Relaxed structures from a DFT study of B on Si's site at the I3 (T2) stacking fault on (0001) in Si (P63/mmc)

They can include metastable forms, forms that only their symmetry keeps from distorting, and reference structures, such as a clean host or a free molecule. Many lattices were held, and may come from another functional. Learned potentials proposed many of the starting structures, and made any amorphous part.

A periodic cell with the fault and a point defect at one site (1 B and 239 Si atoms, charge -1), relaxed in r2SCAN:
240
Lattice="11.487 -6.632 0 0 13.264 0 0 0 31.6319" pbc="T T T"
Si 5.744 -3.316 0.024
Si 9.572 -3.315 0.024
Si 0 0 0.024
Si 3.829 0 0.025
Si 7.659 0.001 0.024
Si 1.915 3.316 0.024
Si 5.745 3.317 0.024
Si 9.573 3.316 0.024
Si 0 6.633 0.024
Si 3.83 6.632 0.024
Si 7.658 6.633 0.024
Si 1.915 9.947 0.024
Si 5.744 -3.316 2.396
Si 9.572 -3.315 2.396
Si 0 0 2.395
Si 3.83 0 2.395
Si 7.659 0.001 2.396
Si 1.915 3.317 2.395
Si 5.745 3.317 2.396
Si 9.573 3.316 2.395
Si 0 6.633 2.395
Si 3.83 6.633 2.395
Si 7.658 6.633 2.395
Si 1.915 9.947 2.396
Si 7.658 -4.421 3.201
Si 1.915 -1.105 3.198
Si 5.745 -1.105 3.198
Si 9.573 -1.104 3.2
Si 0 2.211 3.197
Si 3.83 2.211 3.198
Si 7.659 2.211 3.2
Si 1.915 5.528 3.197
Si 5.744 5.528 3.2
Si 9.573 5.527 3.198
Si 0 8.843 3.2
Si 3.83 8.843 3.2
Si 7.658 -4.421 5.573
Si 1.916 -1.105 5.569
Si 5.744 -1.105 5.569
Si 9.573 -1.104 5.573
Si 0.001 2.211 5.568
Si 3.83 2.211 5.568
Si 7.66 2.211 5.573
Si 1.916 5.527 5.568
Si 5.745 5.528 5.573
Si 9.574 5.527 5.569
Si 0.001 8.842 5.573
Si 3.83 8.842 5.573
Si 5.744 -3.314 6.377
Si 9.573 -3.316 6.373
Si 0.001 0 6.37
Si 3.83 0 6.371
Si 7.657 0 6.377
Si 1.915 3.316 6.37
Si 5.744 3.316 6.373
Si 9.574 3.318 6.377
Si 0.002 6.63 6.377
Si 3.828 6.631 6.376
Si 7.661 6.632 6.377
Si 1.915 9.948 6.373
Si 5.742 -3.31 8.749
Si 9.575 -3.317 8.743
Si 0.003 0.001 8.74
Si 3.827 0.001 8.74
Si 7.653 -0.001 8.749
Si 1.916 3.313 8.74
Si 5.743 3.315 8.743
Si 9.576 3.321 8.749
Si 0.005 6.627 8.749
Si 3.826 6.627 8.749
Si 7.665 6.631 8.749
Si 1.915 9.949 8.743
Si 7.658 -4.419 9.544
Si 1.915 -1.103 9.544
Si 9.571 -1.105 9.544
Si 0.003 2.21 9.544
Si 3.829 2.21 9.544
Si 7.66 2.213 9.544
Si 5.747 5.527 9.543
Si 0.002 8.841 9.544
Si 3.829 8.841 9.544
Si 5.734 -1.099 9.562
Si 1.916 5.515 9.562
Si 9.584 5.533 9.562
Si 7.66 -4.418 11.915
Si 1.915 -1.092 11.915
Si 5.718 -1.09 11.942
Si 9.571 -1.108 11.915
Si 0.013 2.204 11.915
Si 3.818 2.204 11.915
Si 7.658 2.214 11.915
Si 1.915 5.495 11.942
Si 5.747 5.523 11.915
Si 9.6 5.542 11.942
Si 0.005 8.842 11.915
Si 3.826 8.841 11.915
Si 5.741 -3.312 12.706
Si 9.581 -3.321 12.705
Si 7.653 0 12.706
Si 5.736 3.311 12.706
Si 9.576 3.32 12.705
Si 0.003 6.627 12.705
Si 3.828 6.626 12.705
Si 7.664 6.632 12.705
Si 1.916 9.957 12.706
Si 0.028 0.016 12.768
Si 3.802 0.015 12.768
Si 1.915 3.284 12.768
Si 5.716 -3.292 15.055
Si 9.577 -3.318 15.057
Si 7.623 0.012 15.055
Si 0.222 0.128 15.136
Si 3.609 0.127 15.136
Si 1.915 3.061 15.136
Si 5.741 3.314 15.057
Si 9.602 3.341 15.055
Si 0.008 6.595 15.055
Si 3.823 6.594 15.055
Si 7.695 6.644 15.055
Si 1.916 9.952 15.057
Si 9.648 -5.536 15.825
Si 7.655 -2.209 15.832
Si 3.801 -2.142 15.825
B 1.915 1.105 15.83
Si 5.67 1.096 15.825
Si 9.573 1.105 15.831
Si 0.045 4.362 15.825
Si 3.785 4.361 15.825
Si 7.663 4.423 15.831
Si 1.915 7.733 15.831
Si 5.745 7.737 15.831
Si 0.03 11.122 15.825
Si 1.914 1.105 17.934
Si 9.584 -5.53 18.196
Si 3.826 -2.2 18.197
Si 7.66 -2.212 18.204
Si 5.733 1.102 18.197
Si 9.573 1.105 18.202
Si 0.009 4.413 18.197
Si 3.822 4.413 18.197
Si 7.657 4.42 18.204
Si 1.915 7.738 18.204
Si 5.744 7.737 18.202
Si 0.003 11.063 18.197
Si 0.049 0.027 18.942
Si 3.78 0.028 18.942
Si 1.915 3.26 18.942
Si 5.739 -3.313 18.989
Si 9.578 -3.319 18.99
Si 7.653 0.003 18.989
Si 5.74 3.314 18.99
Si 9.578 3.319 18.988
Si 0.001 6.625 18.988
Si 3.83 6.626 18.988
Si 7.664 6.635 18.988
Si 1.915 9.953 18.99
Si 5.741 -3.315 21.339
Si 9.574 -3.317 21.34
Si 0.017 0.01 21.304
Si 3.812 0.01 21.304
Si 7.655 0.001 21.34
Si 1.914 3.296 21.304
Si 5.742 3.315 21.34
Si 9.575 3.318 21.339
Si 0 6.629 21.339
Si 3.829 6.629 21.339
Si 7.66 6.633 21.339
Si 1.914 9.95 21.34
Si 7.658 -4.419 22.135
Si 1.915 -1.101 22.131
Si 5.728 -1.097 22.117
Si 9.57 -1.106 22.135
Si 0.004 2.208 22.131
Si 3.825 2.208 22.131
Si 7.658 2.213 22.135
Si 1.914 5.509 22.117
Si 5.745 5.526 22.135
Si 9.588 5.535 22.117
Si 0.002 8.841 22.135
Si 3.827 8.841 22.135
Si 7.657 -4.42 24.507
Si 1.915 -1.103 24.503
Si 5.738 -1.102 24.495
Si 9.571 -1.105 24.507
Si 0.002 2.21 24.503
Si 3.827 2.21 24.503
Si 7.659 2.212 24.507
Si 1.914 5.52 24.495
Si 5.745 5.527 24.507
Si 9.578 5.531 24.495
Si 0.001 8.842 24.507
Si 3.829 8.842 24.507
Si 5.742 -3.313 25.305
Si 9.574 -3.316 25.307
Si 0.001 0.001 25.308
Si 3.828 0.001 25.308
Si 7.655 0 25.305
Si 1.914 3.315 25.308
Si 5.742 3.315 25.307
Si 9.574 3.32 25.304
Si 0.002 6.63 25.304
Si 3.826 6.629 25.304
Si 7.661 6.632 25.304
Si 1.914 9.95 25.307
Si 5.743 -3.314 27.676
Si 9.573 -3.316 27.678
Si 0 0 27.679
Si 3.829 0 27.679
Si 7.657 0 27.676
Si 1.915 3.316 27.679
Si 5.743 3.316 27.678
Si 9.573 3.318 27.676
Si 0.001 6.631 27.676
Si 3.828 6.631 27.676
Si 7.659 6.632 27.676
Si 1.915 9.949 27.678
Si 7.658 -4.421 28.479
Si 1.915 -1.105 28.482
Si 5.744 -1.105 28.482
Si 9.573 -1.104 28.479
Si 0 2.211 28.482
Si 3.829 2.211 28.482
Si 7.659 2.211 28.479
Si 1.915 5.527 28.482
Si 5.744 5.528 28.479
Si 9.573 5.527 28.482
Si 0 8.843 28.479
Si 3.829 8.843 28.479
Si 7.658 -4.421 30.852
Si 1.915 -1.105 30.854
Si 5.744 -1.105 30.854
Si 9.573 -1.104 30.851
Si 0 2.211 30.853
Si 3.83 2.211 30.853
Si 7.659 2.211 30.851
Si 1.915 5.527 30.853
Si 5.744 5.527 30.851
Si 9.573 5.527 30.853
Si 0 8.843 30.851
Si 3.83 8.843 30.851

A periodic cell with the fault and a point defect at one site (1 B and 239 Si atoms, charge -1), relaxed in r2SCAN:
240
Lattice="11.487 -6.632 0 0 13.264 0 0 0 31.6319" pbc="T T T"
Si 5.744 -3.315 0.028
Si 9.573 -3.315 0.026
Si 0.001 0.001 0.026
Si 3.83 0.001 0.026
Si 7.659 0.001 0.028
Si 1.916 3.317 0.026
Si 5.744 3.317 0.028
Si 9.573 3.316 0.026
Si 0.001 6.633 0.028
Si 3.83 6.633 0.028
Si 7.658 6.633 0.026
Si 1.915 9.948 0.026
Si 5.745 -3.315 2.4
Si 9.573 -3.315 2.397
Si 0.001 0.001 2.397
Si 3.83 0.001 2.398
Si 7.659 0.001 2.4
Si 1.916 3.317 2.398
Si 5.745 3.316 2.4
Si 9.574 3.316 2.398
Si 0.001 6.633 2.401
Si 3.83 6.633 2.4
Si 7.659 6.633 2.397
Si 1.915 9.949 2.398
Si 7.66 -4.421 3.204
Si 1.916 -1.104 3.2
Si 5.744 -1.104 3.202
Si 9.574 -1.106 3.203
Si 0.002 2.212 3.2
Si 3.829 2.211 3.204
Si 7.66 2.212 3.202
Si 1.916 5.526 3.202
Si 5.746 5.528 3.202
Si 9.574 5.527 3.2
Si 0.002 8.845 3.204
Si 3.83 8.844 3.202
Si 7.663 -4.422 5.576
Si 1.915 -1.104 5.57
Si 5.743 -1.104 5.574
Si 9.575 -1.107 5.574
Si 0.002 2.211 5.57
Si 3.828 2.21 5.577
Si 7.662 2.213 5.574
Si 1.916 5.525 5.574
Si 5.747 5.528 5.574
Si 9.575 5.528 5.57
Si 0.002 8.847 5.577
Si 3.829 8.845 5.574
Si 5.746 -3.316 6.373
Si 9.578 -3.318 6.381
Si 0.001 0.001 6.372
Si 3.826 -0.002 6.381
Si 7.66 0 6.373
Si 1.912 3.314 6.381
Si 5.744 3.316 6.373
Si 9.574 3.321 6.382
Si 0.002 6.634 6.374
Si 3.831 6.633 6.373
Si 7.663 6.63 6.381
Si 1.916 9.953 6.381
Si 5.745 -3.316 8.743
Si 0.001 0 8.74
Si 7.659 0 8.742
Si 5.744 3.316 8.743
Si 0.001 6.632 8.743
Si 3.83 6.631 8.742
Si 9.583 -3.323 8.755
Si 3.819 -0.004 8.755
Si 1.907 3.308 8.755
Si 9.576 3.328 8.755
Si 7.671 6.628 8.755
Si 1.913 9.959 8.755
Si 7.66 -4.421 9.544
Si 5.742 -1.104 9.542
Si 9.574 -1.107 9.542
Si 3.83 2.21 9.544
Si 7.662 2.212 9.542
Si 1.916 5.524 9.542
Si 5.748 5.528 9.542
Si 0.001 8.843 9.544
Si 3.828 8.844 9.542
Si 1.899 -1.096 9.578
Si 0.001 2.192 9.578
Si 9.591 5.537 9.578
Si 7.668 -4.427 11.914
Si 5.74 -1.107 11.913
Si 9.574 -1.109 11.913
Si 3.821 2.205 11.915
Si 7.661 2.214 11.913
Si 1.912 5.523 11.913
Si 5.748 5.526 11.913
Si 3.827 8.844 11.913
Si 0 8.853 11.915
Si 1.866 -1.078 11.96
Si 0 2.154 11.96
Si 9.623 5.555 11.961
Si 9.585 -3.32 12.706
Si 3.82 -0.009 12.706
Si 7.657 0 12.7
Si 1.902 3.311 12.706
Si 5.738 3.312 12.697
Si 9.57 3.329 12.706
Si 0 6.639 12.697
Si 3.829 6.63 12.7
Si 7.669 6.623 12.705
Si 5.75 9.943 12.697
Si 1.918 9.96 12.706
Si 0.001 0 12.966
Si 5.746 -3.319 15.047
B 0.001 0 15.045
Si 5.74 3.313 15.047
Si -0.001 6.635 15.047
Si 9.599 -3.387 15.055
Si 3.757 0.01 15.054
Si 7.658 -0.002 15.052
Si 1.887 3.246 15.054
Si 9.618 3.373 15.054
Si 3.827 6.632 15.052
Si 7.73 6.643 15.054
Si 1.867 10.006 15.055
Si 1.696 0.978 15.74
Si 11.485 4.675 15.741
Si 9.792 7.608 15.741
Si 7.684 -2.238 15.827
Si 5.708 1.094 15.827
Si 9.581 1.141 15.827
Si -0.001 4.416 15.819
Si 3.802 4.395 15.827
Si 7.661 4.423 15.819
Si 5.778 7.726 15.827
Si 1.904 7.773 15.827
Si 3.824 11.054 15.82
Si 1.883 1.087 18.133
Si 11.485 4.457 18.134
Si 9.603 7.718 18.133
Si 7.664 -2.218 18.198
Si 5.734 1.102 18.199
Si 9.573 1.113 18.198
Si -0.001 4.421 18.192
Si 3.821 4.415 18.198
Si 7.656 4.42 18.192
Si 1.911 7.746 18.198
Si 5.75 7.734 18.198
Si 3.828 11.052 18.192
Si 5.743 -3.317 18.988
Si 9.579 -3.34 18.969
Si 0 -0.001 19.011
Si 3.805 0.005 18.969
Si 7.657 -0.002 18.984
Si 11.486 0 18.988
Si 1.907 3.292 18.969
Si 5.742 3.315 18.988
Si 9.588 3.332 18.969
Si 3.827 6.632 18.984
Si 7.68 6.637 18.969
Si 1.896 9.965 18.969
Si 5.743 -3.316 21.339
Si 9.574 -3.325 21.327
Si 3.819 0.002 21.326
Si 7.657 0 21.336
Si 11.486 -0.001 21.339
Si 1.911 3.307 21.326
Si 5.742 3.316 21.339
Si 9.577 3.322 21.327
Si 3.828 6.632 21.336
Si 7.666 6.634 21.326
Si 1.907 9.954 21.327
Si -0.001 0 21.354
Si 7.659 -4.423 22.133
Si 1.913 -1.106 22.141
Si 5.737 -1.102 22.128
Si 9.571 -1.112 22.128
Si -0.001 2.21 22.141
Si 3.826 2.209 22.133
Si 7.663 2.213 22.128
Si 11.486 2.212 22.133
Si 1.914 5.52 22.128
Si 5.748 5.53 22.128
Si 9.572 5.526 22.141
Si 3.822 8.845 22.128
Si 7.659 -4.421 24.506
Si 1.915 -1.106 24.512
Si 5.741 -1.104 24.503
Si 9.572 -1.107 24.503
Si 0 2.213 24.512
Si 3.828 2.211 24.506
Si 7.66 2.212 24.503
Si 1.915 5.525 24.503
Si 5.745 5.528 24.502
Si 9.571 5.526 24.512
Si 0 8.844 24.506
Si 3.827 8.844 24.503
Si 5.743 -3.315 25.305
Si 9.571 -3.315 25.312
Si 0 0 25.311
Si 3.829 0.001 25.311
Si 7.657 0 25.305
Si 1.915 3.317 25.311
Si 5.744 3.317 25.305
Si 9.572 3.315 25.312
Si 0 6.632 25.306
Si 3.829 6.632 25.305
Si 7.657 6.633 25.311
Si 1.914 9.947 25.311
Si 5.743 -3.315 27.678
Si 9.572 -3.315 27.682
Si 0 0.001 27.682
Si 3.83 0.001 27.682
Si 7.658 0.001 27.678
Si 1.915 3.317 27.682
Si 5.744 3.317 27.678
Si 9.573 3.316 27.682
Si 0 6.632 27.678
Si 3.829 6.632 27.678
Si 7.657 6.633 27.682
Si 1.915 9.948 27.682
Si 7.657 -4.42 28.484
Si 1.915 -1.105 28.484
Si 5.745 -1.105 28.483
Si 9.573 -1.104 28.484
Si 0 2.212 28.484
Si 3.831 2.212 28.484
Si 7.658 2.211 28.483
Si 1.915 5.528 28.483
Si 5.743 5.527 28.483
Si 9.573 5.527 28.484
Si 0 8.842 28.484
Si 3.83 8.843 28.483
Si 7.658 -4.42 30.855
Si 1.916 -1.105 30.856
Si 5.745 -1.105 30.855
Si 9.574 -1.104 30.856
Si 0.001 2.212 30.856
Si 3.831 2.212 30.855
Si 7.659 2.211 30.856
Si 1.915 5.528 30.855
Si 5.744 5.527 30.855
Si 9.573 5.527 30.855
Si 0.001 8.843 30.855
Si 3.831 8.843 30.855

A periodic cell with the fault and a point defect at one site (1 B and 239 Si atoms, charge -1), relaxed in r2SCAN:
240
Lattice="11.487 -6.632 0 0 13.264 0 0 0 31.6319" pbc="T T T"
Si 5.743 -3.316 0.034
Si 9.571 -3.316 0.03
Si 0 0 0.029
Si 3.83 0 0.03
Si 7.658 0 0.033
Si 1.915 3.316 0.029
Si 5.743 3.316 0.033
Si 9.572 3.315 0.03
Si 0 6.632 0.034
Si 3.829 6.632 0.033
Si 7.657 6.632 0.03
Si 1.914 9.947 0.03
Si 5.743 -3.316 2.406
Si 9.571 -3.316 2.401
Si 0 0 2.4
Si 3.829 0.001 2.401
Si 7.657 0 2.406
Si 1.915 3.316 2.4
Si 5.743 3.316 2.406
Si 9.572 3.315 2.401
Si -0.001 6.632 2.406
Si 3.828 6.632 2.406
Si 7.657 6.633 2.401
Si 1.914 9.947 2.401
Si 7.659 -4.422 3.209
Si 1.915 -1.106 3.2
Si 5.742 -1.104 3.208
Si 9.572 -1.107 3.208
Si 0 2.212 3.2
Si 3.827 2.21 3.209
Si 7.659 2.211 3.208
Si 1.914 5.525 3.208
Si 5.745 5.528 3.208
Si 9.571 5.526 3.2
Si 0 8.844 3.209
Si 3.827 8.843 3.208
Si 7.662 -4.424 5.582
Si 1.913 -1.105 5.569
Si 5.738 -1.104 5.58
Si 9.572 -1.11 5.581
Si -0.001 2.21 5.569
Si 3.824 2.208 5.582
Si 7.661 2.213 5.581
Si 1.914 5.522 5.58
Si 5.747 5.528 5.581
Si 9.572 5.526 5.569
Si 0 8.847 5.582
Si 3.824 8.845 5.58
Si 5.744 -3.317 6.376
Si 9.578 -3.322 6.388
Si -0.001 0 6.361
Si 3.82 -0.003 6.389
Si 7.657 -0.001 6.378
Si 1.908 3.311 6.388
Si 5.741 3.315 6.376
Si 9.573 3.323 6.388
Si -0.001 6.633 6.376
Si 3.828 6.632 6.378
Si 7.665 6.629 6.388
Si 1.912 9.956 6.389
Si 5.743 -3.317 8.745
Si -0.001 0 8.721
Si 7.656 -0.001 8.748
Si 5.742 3.315 8.745
Si -0.001 6.632 8.745
Si 3.829 6.631 8.748
Si 9.588 -3.333 8.763
Si 3.805 -0.007 8.764
Si 1.897 3.299 8.763
Si 9.577 3.338 8.763
Si 7.68 6.625 8.763
Si 1.908 9.97 8.764
Si 7.657 -4.422 9.545
Si 5.734 -1.104 9.539
Si 9.573 -1.113 9.54
Si 3.828 2.21 9.545
Si 7.663 2.216 9.539
Si 1.912 5.519 9.539
Si 5.751 5.529 9.54
Si -0.001 8.842 9.546
Si 3.822 8.848 9.54
Si 1.882 -1.088 9.603
Si -0.001 2.175 9.602
Si 9.603 5.544 9.602
Si 7.662 -4.424 11.916
Si 5.707 -1.096 11.909
Si 9.581 -1.141 11.909
Si 3.824 2.208 11.917
Si 7.684 2.236 11.909
Si 1.905 5.491 11.909
Si 5.779 5.536 11.909
Si -0.001 8.847 11.917
Si 3.802 8.868 11.909
Si 1.694 -0.979 11.995
Si -0.001 1.957 11.994
Si 9.792 5.653 11.994
Si 9.618 -3.374 12.682
Si 5.74 -3.315 12.689
B -0.001 0 12.691
Si 3.755 -0.012 12.682
Si 7.656 0 12.685
Si 1.867 3.258 12.682
Si 5.745 3.317 12.689
Si 9.598 3.385 12.682
Si -0.001 6.628 12.689
Si 3.828 6.631 12.685
Si 7.731 6.62 12.682
Si 1.887 10.016 12.682
Si 0.001 0 14.771
Si 5.738 -3.313 15.039
Si 9.571 -3.329 15.031
Si 3.82 0.008 15.031
Si 7.658 0 15.037
Si 1.918 3.304 15.03
Si 5.75 3.319 15.039
Si 9.585 3.32 15.031
Si 0 6.625 15.039
Si 3.829 6.632 15.037
Si 7.668 6.641 15.031
Si 1.902 9.953 15.031
Si 9.622 -5.555 15.775
Si 3.82 -2.206 15.822
Si 7.66 -2.215 15.823
Si 1.866 1.077 15.775
Si 5.74 1.105 15.823
Si 9.574 1.109 15.824
Si 0 4.411 15.821
Si 3.827 4.418 15.824
Si 7.667 4.426 15.822
Si 1.912 7.741 15.823
Si 5.747 7.737 15.824
Si 0 11.11 15.775
Si 9.59 -5.537 18.159
Si 3.829 -2.211 18.194
Si 7.661 -2.213 18.196
Si 1.898 1.096 18.159
Si 5.742 1.104 18.196
Si 9.573 1.108 18.196
Si 0 4.421 18.193
Si 3.827 4.42 18.196
Si 7.659 4.421 18.194
Si 1.914 7.74 18.196
Si 5.747 7.736 18.196
Si 0 11.073 18.159
Si 5.744 -3.316 18.99
Si 9.576 -3.328 18.978
Si 0.001 0 18.993
Si 3.818 0.004 18.978
Si 7.658 0 18.99
Si 1.913 3.304 18.978
Si 5.744 3.316 18.99
Si 9.582 3.324 18.978
Si 0.001 6.632 18.99
Si 3.829 6.632 18.99
Si 7.67 6.636 18.978
Si 1.906 9.957 18.978
Si 5.744 -3.316 21.342
Si 9.573 -3.321 21.334
Si 0 0 21.344
Si 3.824 0.002 21.334
Si 7.658 0 21.342
Si 1.914 3.311 21.334
Si 5.744 3.316 21.342
Si 9.577 3.319 21.334
Si 0 6.631 21.342
Si 3.829 6.632 21.342
Si 7.663 6.634 21.334
Si 1.911 9.951 21.334
Si 7.659 -4.422 22.138
Si 1.915 -1.105 22.139
Si 5.74 -1.103 22.135
Si 9.573 -1.109 22.135
Si 0 2.21 22.139
Si 3.829 2.21 22.138
Si 7.662 2.213 22.135
Si 1.915 5.523 22.135
Si 5.748 5.529 22.135
Si 9.573 5.527 22.139
Si 0.001 8.843 22.138
Si 3.826 8.845 22.135
Si 7.659 -4.421 24.511
Si 1.915 -1.105 24.512
Si 5.743 -1.104 24.509
Si 9.573 -1.107 24.509
Si 0 2.211 24.512
Si 3.829 2.211 24.511
Si 7.66 2.211 24.509
Si 1.915 5.525 24.509
Si 5.745 5.528 24.509
Si 9.573 5.527 24.512
Si 0 8.843 24.511
Si 3.828 8.843 24.509
Si 5.743 -3.316 25.312
Si 9.573 -3.316 25.315
Si 0 0 25.314
Si 3.829 0 25.314
Si 7.658 0 25.311
Si 1.915 3.316 25.314
Si 5.744 3.316 25.311
Si 9.573 3.316 25.315
Si 0 6.631 25.311
Si 3.829 6.632 25.311
Si 7.658 6.632 25.315
Si 1.915 9.948 25.314
Si 5.743 -3.316 27.683
Si 9.572 -3.316 27.685
Si 0 0 27.685
Si 3.83 0 27.685
Si 7.658 0 27.683
Si 1.915 3.316 27.685
Si 5.744 3.316 27.683
Si 9.572 3.316 27.686
Si 0 6.631 27.683
Si 3.829 6.632 27.683
Si 7.658 6.632 27.686
Si 1.915 9.948 27.685
Si 7.658 -4.421 28.488
Si 1.915 -1.105 28.488
Si 5.744 -1.106 28.488
Si 9.573 -1.105 28.488
Si 0 2.211 28.488
Si 3.83 2.211 28.487
Si 7.658 2.21 28.488
Si 1.915 5.527 28.488
Si 5.743 5.526 28.488
Si 9.573 5.527 28.488
Si 0 8.842 28.488
Si 3.83 8.842 28.488
Si 7.657 -4.421 30.859
Si 1.915 -1.106 30.859
Si 5.744 -1.106 30.86
Si 9.572 -1.105 30.86
Si 0 2.211 30.859
Si 3.83 2.211 30.859
Si 7.657 2.21 30.86
Si 1.914 5.527 30.86
Si 5.743 5.526 30.86
Si 9.572 5.526 30.859
Si 0 8.841 30.859
Si 3.83 8.842 30.86
